Relaxed structures: In0.1875Al0.375Ga0.4375As0.5P0.5/In0.25Ga0.75As0.8125P0.1875 on GaAs(001)

Each layer is strained to the substrate's lattice, and an alloy is one quasirandom cell.

Bulk In0.1875Al0.375Ga0.4375As0.5P0.5, strained in its (001) plane (6 Al, 8 As, 7 Ga, 3 In and 8 P atoms), relaxed in r2SCAN+rVV10:
32
Lattice="7.9917 0 0 0 7.9917 0 0 0 11.2293" pbc="T T T"
Al 0.001 4.05 0.645
Ga 3.993 4 0.69
In 0.043 7.941 0.702
In 3.951 7.991 0.758
As 1.968 4.005 2.102
As 6.023 4.011 2.101
P 1.976 7.977 2.31
As 6.013 7.979 2.313
Al 1.931 1.993 3.546
Al 6.062 2.049 3.586
Al 6.01 5.941 3.627
Ga 1.978 5.988 3.582
As 3.982 2.094 4.873
P 3.98 5.899 4.875
P 0.015 1.999 4.968
P 0.014 5.99 4.964
Ga 0.051 4 6.277
Al 3.938 4.044 6.31
Al 0.007 7.987 6.328
In 3.996 7.948 6.36
As 6.003 4.011 7.645
P 1.981 4.011 7.655
P 1.893 7.98 7.771
P 6.104 7.979 7.769
Ga 1.979 2.038 9.007
Ga 6.014 1.992 9.047
Ga 1.936 5.954 9.049
Ga 6.059 5.998 9.087
As 0.014 2.085 10.448
As 3.984 2.068 10.42
P 0.013 5.907 10.434
As 3.986 5.925 10.419

A superlattice of the two layers (10 Al, 31 As, 26 Ga, 12 In and 17 P atoms), relaxed in r2SCAN:
96
Lattice="7.9917 0 0 0 7.9917 0 0 0 34.1957" pbc="T T T"
Al 7.967 3.98 0.639
In 7.98 7.987 0.699
Ga 4.005 4.01 0.797
In 3.986 7.963 0.836
As 1.937 3.989 2.122
As 6.046 4.019 2.163
P 1.947 7.984 2.3
As 6.031 7.971 2.39
Al 1.924 1.984 3.566
Al 6.062 2.053 3.632
Ga 1.947 5.993 3.583
Al 6.021 5.935 3.684
As 3.972 2.092 4.897
P 3.96 5.898 4.881
P 0.018 1.996 4.996
P 0.018 5.991 5.002
Ga 0.055 3.997 6.297
Al 3.931 4.048 6.325
Al 0.01 7.988 6.348
In 3.993 7.944 6.375
P 1.979 4.011 7.668
As 6.006 4.014 7.653
P 1.889 7.979 7.785
P 6.109 7.977 7.781
Ga 1.971 2.039 9.009
Ga 6.028 1.993 9.053
Ga 1.928 5.952 9.056
Ga 6.071 5.998 9.1
As 3.983 2.072 10.39
As 3.984 5.927 10.398
As 0.022 2.094 10.472
P 0.02 5.904 10.463
In 3.939 0.007 11.943
Ga 3.995 4 11.875
Al 0.011 4.053 11.916
In 0.063 7.947 11.953
As 2.024 4.009 13.336
As 5.979 4.011 13.314
As 5.984 0 13.493
P 2.015 7.982 13.551
Al 1.994 2.004 14.782
Al 6.013 2.041 14.782
Ga 2.056 5.988 14.823
Al 5.961 5.964 14.8
P 0.003 2.035 16.046
P 7.984 5.964 16.007
As 4.008 2.017 16.213
P 4.032 5.984 16.212
In 7.973 7.974 17.512
Ga 4.054 4.048 17.605
In 7.936 4.022 17.592
Ga 4.023 7.948 17.589
As 2.095 4.089 19.008
As 2.071 7.902 19.036
As 5.928 0.008 19.113
P 5.894 4.001 19.089
In 1.989 2.022 20.528
Ga 5.976 2.067 20.483
Ga 5.953 5.939 20.453
Ga 2.04 5.97 20.503
As 7.977 5.893 21.829
P 7.869 2.118 21.898
As 4.013 5.979 21.947
As 4.093 2.008 22.02
In 7.967 0.032 23.314
Ga 4.052 4.006 23.397
Ga 7.923 3.977 23.356
Ga 4.022 7.975 23.357
As 2.003 3.987 24.74
As 2.095 0.005 24.824
P 5.98 4.002 24.765
As 5.898 7.985 24.852
Ga 5.952 5.93 26.146
Ga 2.053 2.023 26.204
Ga 5.945 2.059 26.156
Ga 2.051 5.965 26.191
As 7.978 2.005 27.482
As 7.973 5.98 27.459
As 4.019 2.026 27.685
As 4.034 5.96 27.668
Ga 4.06 3.997 29.137
In 7.92 4.007 29.099
Ga 4.035 7.984 29.082
In 7.957 7.974 29.078
As 2.079 4.065 30.513
As 2.093 7.907 30.546
P 5.902 3.984 30.622
As 5.901 0.013 30.659
Ga 5.98 2.065 32.037
Ga 5.943 5.93 31.981
Ga 2.046 5.96 31.995
In 1.984 2.013 32.057
As 7.988 5.903 33.331
P 7.876 2.078 33.45
As 3.996 5.904 33.46
As 4.083 2.078 33.552
